Relaxed point defects in ZrSn2O4 (P21/c)

Each is one defect in a periodic cell, named by the atoms that it adds and removes. Nearby atoms may have rearranged, and its site needn't be the most stable one. Unless it was free, the lattice is the bulk crystal's, which may come from another functional.

O in place of one Zr atom (O33Sn16Zr7, charge -3, atomic moments summing to 0.7 μB), loosely relaxed in r2SCAN+rVV10:
56
Lattice="0 -9.7785 0 7.7248 -4.8892 5.8797 -8.6361 -4.8892 5.7615" pbc="T T T"
Zr -0.034 -4.882 0.043
O 0.571 -8.256 1.239
O 0.72 -3.404 1.327
O -1.417 -1.312 1.462
O -1.021 -5.801 1.647
Zr -0.168 -7.36 2.781
O -2.15 -8.249 2.915
O 1.632 -6.413 2.904
Zr -0.348 -2.462 2.86
O 1.541 -11.292 2.999
O -2.22 -3.499 3.049
Sn 2.344 -9.759 4.139
Sn -5.883 -9.684 4.13
Sn 2.256 -4.889 4.053
O 0.465 -8.802 4.21
Sn -6.124 -5.152 4.204
O 0.326 -3.988 4.182
O -1.185 -11.207 4.468
Sn -3.054 -7.32 4.578
O -1.178 -6.453 4.573
Sn -3.029 -12.271 4.711
Sn 5.118 -12.335 4.65
Sn 5.5 -6.613 5.365
O 5.319 -13.954 5.843
O -6.742 -10.609 5.81
Zr -0.461 -9.71 5.811
O -2.377 -8.83 5.831
O 1.465 -5.861 5.791
O -2.357 -13.827 5.906
O 1.433 -10.664 5.86
Zr -0.479 -5.059 5.867
O 5.898 -8.703 5.967
O -6.234 -5.847 6.035
Sn -6.19 -12.492 6.582
O 0.275 -13.21 7.002
Sn 2.139 -12.236 6.985
O 0.299 -8.341 7.248
Sn -5.993 -7.42 7.244
Sn 2.159 -7.22 7.18
O -1.399 -10.822 7.274
Sn -3.263 -9.81 7.526
Sn 4.837 -9.712 7.502
O -1.325 -15.727 7.558
Sn -3.234 -14.762 7.664
Sn 4.712 -14.606 7.694
Zr -0.789 -12.391 8.542
O 1.114 -15.883 8.596
O -2.584 -13.153 8.725
O 1.221 -11.493 8.716
O -2.51 -8.313 8.75
Zr -0.548 -17.292 8.994
O -1.391 -10.908 9.967
O -0.081 -13.666 10.052
O -0.514 -9.692 10.051
O 1.108 -17.832 10.246
O -1.583 -16.258 10.468

O in place of one Zr atom (O33Sn16Zr7, charge -5, atomic moments summing to 0.7 μB), loosely relaxed in r2SCAN+rVV10:
56
Lattice="0 -9.7785 0 7.7248 -4.8892 5.8797 -8.6361 -4.8892 5.7615" pbc="T T T"
O 0.941 -8.149 1.314
O 0.611 -3.485 1.428
O -0.97 -5.832 1.535
O -1.217 -10.793 1.769
Zr -0.157 -7.342 2.737
O 1.594 -11.209 2.778
Zr -0.323 -12.07 2.869
O -2.062 -8.206 2.862
O 1.705 -6.23 2.976
O -2.095 -3.488 3.047
Sn 2.355 -9.825 4.068
Sn -5.813 -9.453 4.13
O 0.53 -8.789 4.127
Sn 2.421 -4.846 4.335
O 0.602 -3.764 4.349
O -0.991 -6.254 4.444
Sn 4.716 -7.516 4.514
Sn -2.915 -7.155 4.494
Sn -3.041 -12.212 4.633
Sn 5.17 -12.192 4.55
O -1.187 -11.239 4.612
Sn -6.541 -5.47 4.761
O -5.734 -7.248 5.631
O -2.261 -8.667 5.724
O 1.456 -10.63 5.797
Zr -0.444 -9.596 5.798
Zr -0.428 -14.566 5.851
O -2.396 -13.73 5.881
O 5.664 -13.497 5.92
O -6.66 -10.424 5.86
O 5.806 -8.707 5.926
O 1.444 -5.755 5.965
Sn -5.955 -12.009 7.033
Sn 1.983 -12.162 7.115
O 0.333 -8.181 7.09
O 0.101 -13.056 7.193
Sn 2.218 -7.187 7.237
O -1.278 -10.628 7.346
O -1.303 -15.654 7.413
Sn 4.87 -14.533 7.422
Sn -3.214 -14.839 7.524
Sn -6.007 -7.885 7.501
Sn -3.205 -9.805 7.606
Sn 4.908 -9.743 7.562
O -2.428 -8.236 8.712
O 1.24 -15.929 8.752
O 1.195 -11.232 8.762
Zr -0.509 -17.116 8.858
O -2.636 -13.446 8.906
Zr -0.936 -12.016 8.909
O -2.836 -10.983 9.331
O 0.581 -8.557 9.918
O -0.067 -13.704 9.952
O -1.569 -16.118 10.369
O -0.634 -11.134 10.643
Zr -0.957 -14.55 11.577

O in place of one Sn atom (O33Sn15Zr8, charge -2), loosely relaxed in r2SCAN+rVV10:
56
Lattice="0 -9.7785 0 7.7248 -4.8892 5.8797 -8.6361 -4.8892 5.7615" pbc="T T T"
O 0.404 -7.93 1.079
O 0.704 -3.412 1.322
O 1.538 -8.861 1.351
O -0.885 -10.672 1.659
O -0.911 -5.766 1.666
Zr -0.219 -12.215 2.909
O 1.703 -11.335 2.917
O -2.156 -8.16 2.862
O -2.14 -3.337 2.862
Zr -0.127 -7.185 3
O 1.637 -6.411 3.248
Sn -5.797 -9.719 4.036
Sn 2.307 -9.656 3.957
O 0.36 -8.888 4.101
Sn -5.755 -4.929 4.137
Sn 2.398 -4.86 4.233
O 0.476 -3.897 4.245
Sn -3.076 -12.22 4.553
Sn 5.181 -12.223 4.627
O -1.174 -11.3 4.553
Sn -3.051 -7.334 4.551
O -1.171 -6.343 4.592
Sn 5.186 -7.319 4.674
O -6.721 -6.082 5.6
Zr -8.512 -14.641 5.827
O 5.828 -13.775 5.801
O -2.381 -13.727 5.8
O 1.472 -10.626 5.769
O -6.542 -10.481 5.766
Zr -8.424 -9.917 5.81
Zr -0.448 -9.791 5.814
O -2.38 -8.873 5.763
O 5.898 -8.872 5.803
Zr -0.448 -14.604 5.866
O 1.484 -5.676 5.997
Sn 2.142 -12.159 6.978
O 0.257 -8.232 7.044
Sn -6.029 -7.415 7.006
O 0.226 -13.073 7.094
Sn 2.162 -7.291 7.081
Sn 4.948 -9.731 7.446
O -1.358 -15.563 7.497
Sn -3.243 -14.612 7.524
Sn 4.947 -14.587 7.529
O -1.353 -10.667 7.459
Sn -3.294 -9.788 7.473
O -2.577 -13.042 8.674
O 1.286 -11.242 8.674
O -2.578 -8.227 8.665
Zr -0.65 -7.368 8.735
O 1.25 -16.229 8.791
Zr -0.636 -12.148 8.8
O -0.019 -13.716 9.967
O 0.052 -8.897 9.971
O -1.534 -16.212 10.368
O -1.59 -11.23 10.383

O in place of one Sn atom (O33Sn15Zr8, charge -4), relaxed in r2SCAN+rVV10:
56
Lattice="0 -9.7785 0 7.7248 -4.8892 5.8797 -8.6361 -4.8892 5.7615" pbc="T T T"
Zr 0.025 -9.794 0.038
O 0.673 -3.332 1.305
O 0.524 -8.443 1.38
O -1.046 -10.838 1.572
O -0.893 -5.796 1.657
O -2.093 -8.244 2.901
Zr -0.031 -7.294 2.867
Zr -0.336 -12.249 2.973
O 1.59 -11.248 2.956
O -2.224 -3.411 2.985
O 1.672 -6.365 3.141
Sn -5.88 -9.671 4.035
Sn -5.813 -4.751 4.104
Sn 2.354 -9.775 4.186
Sn 2.375 -4.871 4.241
O 0.473 -3.919 4.234
O 0.514 -8.774 4.289
O -1.101 -11.192 4.513
Sn -3 -7.285 4.516
O -1.146 -6.36 4.541
Sn 5.134 -12.219 4.649
Sn -3.282 -12.244 4.713
Sn 5.098 -7.322 4.682
O -6.727 -5.855 5.741
O 5.769 -13.784 5.822
O -4.754 -13.47 5.756
O -6.613 -10.412 5.775
Zr -8.489 -9.824 5.817
Zr -0.477 -9.757 5.82
O -2.371 -8.786 5.801
O 5.85 -8.849 5.841
Zr -0.459 -14.703 5.88
O -2.202 -13.59 5.89
O 1.46 -10.665 5.905
O 1.503 -5.761 5.984
O 0.269 -13.164 7.109
Sn -6.08 -7.292 7.068
Sn -3.614 -14.442 7.248
Sn 2.101 -12.166 7.202
O 0.248 -8.292 7.163
Sn 2.143 -7.36 7.157
O -1.454 -10.698 7.403
Sn -3.354 -9.737 7.437
O -1.325 -15.625 7.457
Sn 4.935 -9.764 7.501
Sn 4.892 -14.623 7.563
O -2.835 -13.016 8.617
Zr -0.724 -17.069 8.745
Zr -0.813 -12.248 8.67
O -2.625 -8.238 8.704
O 1.232 -16.226 8.832
O 1.064 -11.354 8.811
O -0.165 -13.768 9.908
O -0.045 -8.818 10.057
O -1.662 -11.286 10.315
O -1.598 -16.208 10.432

O in place of one Sn atom (O33Sn15Zr8, charge -3, atomic moments summing to 0.7 μB), relaxed in r2SCAN+rVV10:
56
Lattice="0 -9.7785 0 7.7248 -4.8892 5.8797 -8.6361 -4.8892 5.7615" pbc="T T T"
Zr -0.058 -9.761 0.055
O 0.686 -3.349 1.331
O 0.51 -8.402 1.352
O -1.058 -10.823 1.572
O -0.913 -5.795 1.675
O 1.602 -11.225 2.948
O -2.09 -8.247 2.914
Zr -0.041 -7.294 2.879
Zr -0.308 -12.218 2.967
O -2.192 -3.399 3.001
O 1.652 -6.345 3.138
Sn -5.874 -9.679 4.067
Sn -5.958 -4.856 4.092
Sn 2.362 -9.761 4.198
Sn 2.39 -4.864 4.224
O 0.516 -8.773 4.285
O 0.481 -3.882 4.264
O -1.116 -11.176 4.505
Sn -3.015 -7.297 4.52
O -1.161 -6.336 4.565
Sn -3.229 -12.258 4.675
Sn 5.11 -12.195 4.652
Sn 5.098 -7.333 4.708
O -4.576 -13.823 5.324
O -6.803 -5.852 5.737
O 5.716 -13.772 5.833
O -6.627 -10.472 5.778
Zr -8.485 -9.842 5.841
Zr -0.48 -9.749 5.817
O -2.378 -8.793 5.813
Zr -0.436 -14.663 5.852
O 1.454 -10.664 5.91
O 5.838 -8.852 5.878
O -2.152 -13.493 5.972
O 1.501 -5.739 5.977
O 0.219 -8.24 7.141
Sn -6.088 -7.275 7.053
O 0.314 -13.179 7.169
Sn 2.14 -12.18 7.156
Sn 2.122 -7.322 7.162
Sn -3.433 -14.556 7.3
O -1.412 -10.686 7.432
O -1.442 -15.575 7.452
Sn -3.336 -9.754 7.454
Sn 4.935 -9.758 7.54
Sn 4.854 -14.615 7.598
Zr -0.751 -17.052 8.733
O -2.78 -13.068 8.669
Zr -0.83 -12.271 8.68
O -2.645 -8.217 8.707
O 1.174 -16.178 8.808
O 1.148 -11.349 8.814
O -0.137 -13.721 9.969
O -0.069 -8.81 10.027
O -1.673 -11.264 10.303
O -1.61 -16.195 10.425

Zr in place of one O atom (O31Sn16Zr9, charge +2), loosely relaxed in r2SCAN+rVV10:
56
Lattice="0 -9.7785 0 7.7248 -4.8892 5.8797 -8.6361 -4.8892 5.7615" pbc="T T T"
Zr -0.079 -0.34 0.142
O 0.528 -3.172 1.08
O -0.45 -5.914 1.18
O 0.662 -8.44 1.339
O -1.079 -10.748 1.766
O 1.696 -11.293 2.838
O -2.058 -8.098 2.816
Zr -0.096 -7.27 2.911
Zr -0.186 -12.257 2.959
O -1.991 -3.536 2.967
O 1.845 -6.401 3.064
Sn 2.385 -9.755 4.055
Sn -5.849 -4.844 4.091
O 0.468 -8.8 4.174
O 0.623 -3.943 4.194
Sn -5.87 -9.801 4.402
O -1.13 -6.206 4.371
Sn 2.486 -4.928 4.406
Sn -3.035 -12.282 4.525
Sn 4.884 -7.357 4.522
Sn -3.018 -7.236 4.492
O -1.132 -11.308 4.562
Sn 5.106 -12.281 4.67
Zr -7.753 -11.96 5.608
O 1.515 -10.676 5.749
O -6.719 -5.846 5.704
Zr -0.449 -14.579 5.773
O 5.902 -13.788 5.833
Zr -0.394 -9.798 5.768
O -2.255 -8.699 5.769
O -2.354 -13.657 5.931
O 5.486 -8.86 5.905
O 1.418 -5.763 6.069
Sn -6.079 -7.38 6.924
O 0.209 -13.019 7.006
Sn 2.14 -12.133 7.09
O 0.369 -8.346 7.127
O -1.361 -15.663 7.335
Sn -3.375 -9.629 7.281
Sn 2.199 -7.227 7.347
Sn -5.299 -12.001 7.446
O -1.531 -10.614 7.407
Sn -3.261 -14.662 7.559
Sn 4.838 -14.518 7.578
Sn 5.105 -9.96 7.609
Zr -0.809 -7.436 8.476
Zr -0.726 -12.106 8.584
O 1.087 -11.058 8.618
O -2.722 -8.239 8.659
O -2.344 -13.484 9.066
O 1.026 -16.365 9.154
O 0.243 -13.407 9.873
O -1.542 -16.081 10.234
O -0.166 -8.749 10.225
O -1.703 -11.461 10.411
Zr -1.188 -14.064 11.144

Zr in place of one O atom (O31Sn16Zr9, charge +4), loosely relaxed in r2SCAN+rVV10:
56
Lattice="0 -9.7785 0 7.7248 -4.8892 5.8797 -8.6361 -4.8892 5.7615" pbc="T T T"
Zr 0.036 -0.205 0.142
O -0.597 -5.728 1.13
O 0.672 -8.19 1.202
O 0.755 -3.043 1.317
O -0.9 -10.661 1.791
O -2.012 -8.076 2.766
Zr -0.076 -7.224 2.901
O 1.803 -6.27 2.875
O -1.835 -3.499 2.914
O 1.84 -11.17 2.962
Zr -0.066 -12.121 3.119
Sn -5.888 -4.762 4.05
O 0.544 -8.747 4.14
Sn -5.534 -10.136 4.176
Sn 2.447 -9.747 4.267
O -1.125 -6.158 4.332
Sn 2.484 -4.924 4.335
O 0.682 -3.829 4.338
Sn -3.018 -12.392 4.433
Sn 4.642 -7.536 4.377
Sn -3.016 -7.171 4.406
Sn 4.955 -12.439 4.597
O -1.239 -11.24 4.57
Zr -8.054 -11.673 5.454
Zr -0.468 -9.701 5.674
O -2.315 -8.653 5.735
Zr 7.401 -8.666 5.734
Zr -0.416 -14.62 5.805
O 5.901 -13.88 5.77
O 1.388 -10.734 5.786
O -6.57 -5.615 5.846
O -2.317 -13.647 5.922
O 5.387 -8.699 5.948
O 1.42 -5.868 5.933
Sn -5.859 -7.139 7.043
Sn -3.488 -9.663 7.146
O 0.332 -8.426 7.096
O 0.227 -13.185 7.228
Sn 2.114 -12.161 7.154
Sn -5.457 -11.996 7.196
Sn 2.147 -7.327 7.239
O -1.405 -15.731 7.282
O -1.562 -10.589 7.377
Sn -3.233 -14.668 7.541
Sn 4.943 -14.571 7.569
Sn 5.074 -9.917 7.62
Zr -0.942 -7.552 8.402
Zr -0.818 -12.018 8.494
O -2.844 -8.379 8.577
O 1.061 -11.214 8.787
O 1.015 -16.385 8.955
O -2.376 -13.374 9.006
O -1.829 -16.289 10.065
O -0.182 -8.672 10.184
O -1.232 -11.669 10.56
O 0.255 -14.598 10.759

Zr in place of one O atom (O31Sn16Zr9, charge -2), loosely relaxed in r2SCAN+rVV10:
56
Lattice="0 -9.7785 0 7.7248 -4.8892 5.8797 -8.6361 -4.8892 5.7615" pbc="T T T"
O 0.691 -3.667 1.346
O 0.872 -8.404 1.353
O -0.901 -5.909 1.424
O -0.849 -10.821 1.603
O -2.04 -8.294 2.802
Zr -0.133 -7.322 2.785
O 1.79 -11.248 2.872
O -1.97 -3.465 2.902
Zr -0.071 -2.476 2.91
O 1.545 -6.135 3.115
Sn -5.806 -4.74 4.008
Sn -5.784 -9.712 4.25
Sn 2.38 -9.741 4.198
O 0.49 -8.785 4.226
Sn -2.985 -12.197 4.435
Sn -3.085 -7.395 4.423
O -1.213 -6.327 4.381
O 0.589 -3.822 4.365
O -1.099 -11.248 4.462
Sn 5.137 -12.326 4.647
Sn 5.046 -7.249 4.566
Sn 2.494 -4.764 4.637
O -2.329 -8.822 5.731
O -6.6 -5.883 5.714
O -2.404 -13.691 5.761
O 1.445 -10.729 5.846
Zr -0.439 -9.784 5.803
Zr -8.49 -4.961 5.779
Zr -0.557 -4.946 5.799
O 5.962 -13.78 5.854
O 5.645 -8.747 5.918
O 1.318 -5.88 6.012
Sn -5.679 -12.506 6.373
O 0.165 -13.185 7.096
Sn 2.099 -12.284 7.147
O 0.245 -8.324 7.138
Sn -5.413 -6.959 7.083
Sn 2.135 -7.336 7.25
O -1.533 -15.632 7.371
Sn -3.579 -14.359 7.393
O -1.563 -10.763 7.365
Zr -6.331 -9.888 7.351
Sn -3.381 -9.693 7.363
Sn 4.976 -14.725 7.492
Sn 4.94 -9.855 7.613
Zr -0.726 -12.178 8.669
O 1.107 -11.271 8.72
O -2.597 -8.301 8.696
Zr -0.751 -7.291 8.656
O 1.154 -16.21 8.897
O -2.545 -13.323 8.89
O 0.021 -13.698 9.936
O -0.081 -8.888 9.957
O -1.645 -16.143 10.303
O -1.626 -11.351 10.392
Zr -1.157 -14.473 11.369

Zr in place of one O atom (O31Sn16Zr9, charge -4), loosely relaxed in r2SCAN+rVV10:
56
Lattice="0 -9.7785 0 7.7248 -4.8892 5.8797 -8.6361 -4.8892 5.7615" pbc="T T T"
O 0.819 -8.398 1.381
O -0.955 -5.929 1.401
O 0.679 -3.739 1.389
O -0.881 -10.837 1.604
O 1.809 -11.254 2.8
O -2.032 -8.315 2.782
Zr -0.182 -7.278 2.808
O -1.914 -3.529 2.938
Zr -0.034 -2.467 2.915
O 1.483 -6.082 3.154
Sn 2.416 -9.692 4.066
O 0.472 -8.766 4.198
Sn -5.756 -4.716 4.174
Sn -5.762 -9.75 4.305
Sn -3.135 -7.411 4.392
O -1.249 -6.302 4.389
O 0.612 -3.786 4.401
Sn -3.005 -12.3 4.48
Sn 5.084 -12.277 4.549
O -1.11 -11.286 4.472
Sn 5.03 -7.193 4.501
Sn 2.487 -4.802 4.661
O -6.826 -6.03 5.584
O -2.315 -8.797 5.711
O 5.913 -13.74 5.839
O 1.461 -10.713 5.764
Zr -0.425 -9.786 5.767
Zr -8.561 -4.913 5.788
Zr -0.593 -4.882 5.807
O -2.483 -13.757 5.886
O 5.713 -8.688 5.893
O 1.269 -5.868 6.044
Sn -5.643 -12.703 6.64
Sn -5.43 -7.019 6.823
O 0.147 -13.115 7.091
Sn 2.09 -12.226 7.097
O 0.275 -8.365 7.142
Sn 2.141 -7.344 7.221
O -1.517 -10.716 7.35
Zr -6.297 -9.954 7.331
O -1.399 -15.654 7.401
Sn -3.371 -9.706 7.355
Sn 4.94 -14.717 7.475
Sn 4.924 -9.797 7.559
Sn -3.471 -14.677 7.723
Zr -0.675 -12.086 8.714
O 1.172 -11.175 8.663
O -2.577 -8.285 8.651
Zr -0.689 -7.34 8.687
O 1.196 -16.262 8.908
O -2.493 -13.142 8.851
O 0.026 -13.655 9.928
O -0.046 -8.852 9.996
O -1.637 -16.138 10.291
O -1.686 -11.213 10.342
Zr -1.119 -14.485 11.367

Zr in place of one O atom (O31Sn16Zr9, charge +3, atomic moments summing to 0.6 μB), loosely relaxed in r2SCAN+rVV10:
56
Lattice="0 -9.7785 0 7.7248 -4.8892 5.8797 -8.6361 -4.8892 5.7615" pbc="T T T"
Zr -0.067 -0.349 0.135
O -0.442 -5.891 1.15
O 0.549 -3.194 1.106
O 0.679 -8.413 1.318
O -1.059 -10.739 1.767
O 1.691 -11.281 2.847
O -2.049 -8.088 2.807
Zr -0.092 -7.261 2.919
Zr -0.185 -12.245 2.97
O 1.841 -6.365 3.034
O -2.013 -3.507 2.973
Sn 2.39 -9.75 4.063
Sn -5.842 -4.856 4.089
O 0.469 -8.784 4.177
O 0.615 -3.933 4.204
Sn -5.788 -9.81 4.282
O -1.136 -6.198 4.362
Sn 2.474 -4.905 4.401
Sn -3.034 -12.267 4.546
Sn 4.903 -7.357 4.499
Sn -3.006 -7.236 4.496
O -1.135 -11.301 4.573
Sn 5.089 -12.289 4.674
Zr -7.795 -11.966 5.588
O -6.709 -5.84 5.713
Zr -0.451 -14.582 5.774
O 5.915 -13.796 5.823
O 1.511 -10.671 5.758
Zr -0.391 -9.799 5.772
O -2.268 -8.715 5.776
O -2.348 -13.649 5.929
O 5.454 -8.821 5.921
O 1.417 -5.785 6.042
Sn -6.061 -7.365 6.947
O 0.235 -13.053 7.028
Sn 2.156 -12.133 7.079
O 0.364 -8.349 7.138
O -1.384 -15.669 7.319
Sn -3.348 -9.643 7.299
Sn 2.187 -7.246 7.321
Sn -5.321 -11.924 7.407
O -1.511 -10.635 7.439
Sn -3.282 -14.665 7.531
Sn 4.859 -14.514 7.573
Sn 5.049 -9.922 7.639
Zr -0.827 -7.427 8.465
Zr -0.699 -12.148 8.593
O 1.106 -11.108 8.648
O -2.729 -8.24 8.662
O -2.383 -13.473 9.039
O 1.018 -16.352 9.153
O 0.227 -13.509 9.908
O -1.554 -16.075 10.225
O -0.176 -8.749 10.219
O -1.665 -11.547 10.464
Zr -1.232 -14.045 11.206

Zr in place of one O atom (O31Sn16Zr9, charge +1, atomic moments summing to 0.5 μB), loosely relaxed in r2SCAN+rVV10:
56
Lattice="0 -9.7785 0 7.7248 -4.8892 5.8797 -8.6361 -4.8892 5.7615" pbc="T T T"
Zr -0.075 -0.338 0.149
O 0.506 -3.18 1.081
O -0.419 -5.921 1.181
O 0.655 -8.448 1.329
O -1.094 -10.752 1.761
O 1.667 -11.292 2.833
O -2.072 -8.102 2.8
Zr -0.091 -7.292 2.914
Zr -0.206 -12.26 2.968
O -2.011 -3.529 2.954
O 1.796 -6.474 3.188
Sn 2.4 -9.771 4.042
Sn -5.85 -4.843 4.111
O 0.475 -8.841 4.161
O 0.615 -3.939 4.199
Sn -5.858 -9.784 4.403
O -1.128 -6.19 4.352
Sn 2.481 -4.942 4.418
Sn -3.055 -12.271 4.535
Sn 4.874 -7.315 4.522
Sn -3 -7.228 4.485
Sn 5.112 -12.287 4.644
O -1.137 -11.309 4.568
Zr -7.713 -11.955 5.616
O -2.137 -8.639 5.736
O -6.722 -5.872 5.707
Zr -0.46 -14.582 5.783
O 5.913 -13.796 5.812
O 1.553 -10.685 5.758
Zr -0.364 -9.806 5.786
O -2.357 -13.666 5.914
O 5.478 -8.882 5.888
O 1.409 -5.748 6.106
Sn -6.092 -7.408 6.94
O 0.204 -13.008 7.004
Sn 2.143 -12.14 7.124
O 0.395 -8.35 7.148
Sn -3.379 -9.593 7.189
O -1.375 -15.655 7.335
O -1.538 -10.62 7.386
Sn 2.22 -7.215 7.361
Sn -5.287 -11.951 7.47
Sn -3.336 -14.63 7.555
Sn 4.822 -14.519 7.555
Sn 5.113 -9.97 7.604
Zr -0.807 -7.418 8.47
Zr -0.751 -12.101 8.577
O 1.066 -11.049 8.63
O -2.7 -8.265 8.649
O -2.368 -13.468 9.053
O 1.035 -16.356 9.159
O 0.228 -13.419 9.854
O -1.52 -16.082 10.238
O -0.146 -8.747 10.234
O -1.7 -11.463 10.414
Zr -1.194 -14.071 11.138

Zr in place of one O atom (O31Sn16Zr9, charge +5, atomic moments summing to 0.5 μB), loosely relaxed in r2SCAN+rVV10:
56
Lattice="0 -9.7785 0 7.7248 -4.8892 5.8797 -8.6361 -4.8892 5.7615" pbc="T T T"
Zr 0.076 -0.255 0.154
O -0.579 -5.778 1.145
O 0.782 -8.218 1.259
O 0.721 -3.029 1.279
O -0.91 -10.649 1.779
O -2.04 -8.071 2.784
Zr -0.128 -7.207 2.929
O -1.908 -3.48 2.946
O 1.793 -11.164 2.961
O 1.783 -6.313 2.95
Zr -0.119 -12.131 3.103
Sn -5.848 -4.763 4.037
O 0.521 -8.739 4.143
Sn 2.418 -9.761 4.29
O -1.16 -6.135 4.342
Sn 2.47 -4.903 4.347
O 0.657 -3.827 4.323
Sn 4.737 -7.548 4.426
Sn -3.049 -7.148 4.425
Sn -3.079 -12.342 4.476
Sn 4.986 -12.388 4.6
O -1.276 -11.232 4.55
O -7.253 -9.84 5.047
Zr -8.04 -11.717 5.479
Zr -0.528 -9.686 5.646
O -2.349 -8.625 5.739
Zr -0.43 -14.596 5.805
O 6.022 -13.778 5.786
O 1.329 -10.746 5.786
O -6.532 -5.601 5.846
O 1.404 -5.851 5.928
O -2.333 -13.607 5.957
O 5.477 -8.712 5.958
Sn 2.116 -12.124 7.135
Sn -3.547 -9.648 7.149
O 0.314 -8.445 7.078
Sn 2.134 -7.39 7.13
Sn -5.868 -7.142 7.075
O -1.4 -15.74 7.272
O 0.248 -13.211 7.277
Sn -5.637 -12.269 7.368
O -1.593 -10.564 7.371
Sn 4.967 -14.53 7.511
Sn -3.193 -14.689 7.571
Sn 5.066 -9.902 7.635
Zr -0.954 -7.58 8.375
Zr -0.818 -11.979 8.468
O -2.848 -8.357 8.592
O 1.061 -11.198 8.787
O 1.054 -16.386 8.853
O -2.307 -13.405 9.034
Sn 2.097 -14.812 9.631
O -1.765 -16.234 10.061
O -0.152 -8.655 10.191
O -1.211 -11.701 10.557
Zr -1.159 -13.633 11.442

Zr in place of one O atom (O31Sn16Zr9, charge -1, atomic moments summing to 0.6 μB), loosely relaxed in r2SCAN+rVV10:
56
Lattice="0 -9.7785 0 7.7248 -4.8892 5.8797 -8.6361 -4.8892 5.7615" pbc="T T T"
O 0.89 -8.395 1.34
O 0.707 -3.663 1.345
O -0.919 -5.905 1.434
O -0.858 -10.815 1.604
O -2.041 -8.293 2.805
Zr -0.138 -7.327 2.789
O 1.776 -11.234 2.863
O -1.979 -3.453 2.902
Zr -0.087 -2.471 2.912
O 1.538 -6.128 3.121
Sn -5.827 -4.774 3.998
Sn -5.796 -9.753 4.238
Sn 2.377 -9.726 4.184
O 0.484 -8.781 4.223
Sn -2.988 -12.189 4.447
Sn -3.062 -7.389 4.426
O -1.2 -6.321 4.378
O 0.606 -3.81 4.36
O -1.096 -11.252 4.471
Sn 5.134 -12.321 4.643
Sn 5.034 -7.248 4.562
Sn 2.525 -4.735 4.654
O -2.318 -8.819 5.734
O -6.6 -5.863 5.724
O -2.385 -13.692 5.755
O 1.466 -10.716 5.839
Zr -0.431 -9.786 5.806
Zr -8.519 -4.959 5.776
Zr -0.52 -4.933 5.775
O 5.958 -13.773 5.857
O 5.619 -8.772 5.894
O 1.335 -5.88 6.001
Sn -5.68 -12.524 6.481
O 0.182 -13.187 7.1
Sn 2.106 -12.263 7.137
O 0.25 -8.323 7.144
Sn -5.481 -6.956 7.092
Sn 2.141 -7.341 7.23
O -1.538 -15.623 7.364
Sn -3.485 -14.474 7.359
O -1.55 -10.764 7.372
Zr -6.334 -9.899 7.383
Sn -3.354 -9.698 7.362
Sn 4.963 -14.721 7.497
Sn 4.923 -9.847 7.629
Zr -0.732 -12.207 8.667
O 1.093 -11.252 8.715
O -2.597 -8.298 8.69
Zr -0.745 -7.296 8.661
O -2.607 -13.279 8.809
O 1.16 -16.205 8.875
O 0.005 -13.722 9.953
O -0.067 -8.862 9.981
O -1.65 -16.138 10.296
O -1.626 -11.367 10.391
Zr -1.178 -14.487 11.4

Zr in place of one O atom (O31Sn16Zr9, charge -3, atomic moments summing to 0.6 μB), loosely relaxed in r2SCAN+rVV10:
56
Lattice="0 -9.7785 0 7.7248 -4.8892 5.8797 -8.6361 -4.8892 5.7615" pbc="T T T"
O 0.671 -3.686 1.349
O 0.859 -8.405 1.369
O -0.901 -5.91 1.398
O -0.868 -10.823 1.607
O 1.804 -11.247 2.824
O -2.038 -8.3 2.786
Zr -0.157 -7.308 2.787
O -1.937 -3.498 2.935
Zr -0.049 -2.466 2.91
O 1.52 -6.123 3.139
Sn 2.389 -9.722 4.143
Sn -5.795 -4.718 4.07
O 0.473 -8.783 4.209
Sn -5.766 -9.754 4.296
Sn -3.111 -7.405 4.411
O -1.228 -6.312 4.377
O 0.61 -3.806 4.373
Sn -2.989 -12.243 4.466
O -1.102 -11.268 4.47
Sn 5.035 -7.226 4.53
Sn 5.112 -12.297 4.605
Sn 2.499 -4.804 4.64
O -6.717 -5.945 5.64
O -2.325 -8.812 5.726
O 5.934 -13.753 5.847
O -2.44 -13.72 5.831
O 1.45 -10.726 5.802
Zr -0.443 -9.784 5.791
Zr -8.528 -4.932 5.785
Zr -0.567 -4.917 5.792
O 5.655 -8.715 5.926
O 1.293 -5.876 6.033
Sn -5.633 -12.591 6.496
Sn -5.425 -6.992 6.948
O 0.151 -13.15 7.09
Sn 2.089 -12.26 7.116
O 0.26 -8.349 7.142
Sn 2.14 -7.343 7.244
Zr -6.338 -9.917 7.334
O -1.47 -15.648 7.375
O -1.55 -10.748 7.363
Sn -3.395 -9.708 7.371
Sn 4.953 -14.721 7.484
Sn -3.523 -14.51 7.548
Sn 4.95 -9.838 7.604
Zr -0.696 -12.133 8.693
O 1.142 -11.221 8.685
O -2.598 -8.291 8.677
Zr -0.73 -7.312 8.663
O 1.165 -16.23 8.903
O -2.474 -13.285 8.937
O 0.058 -13.66 9.938
O -0.074 -8.863 9.973
O -1.65 -16.124 10.283
O -1.653 -11.287 10.375
Zr -1.157 -14.447 11.335
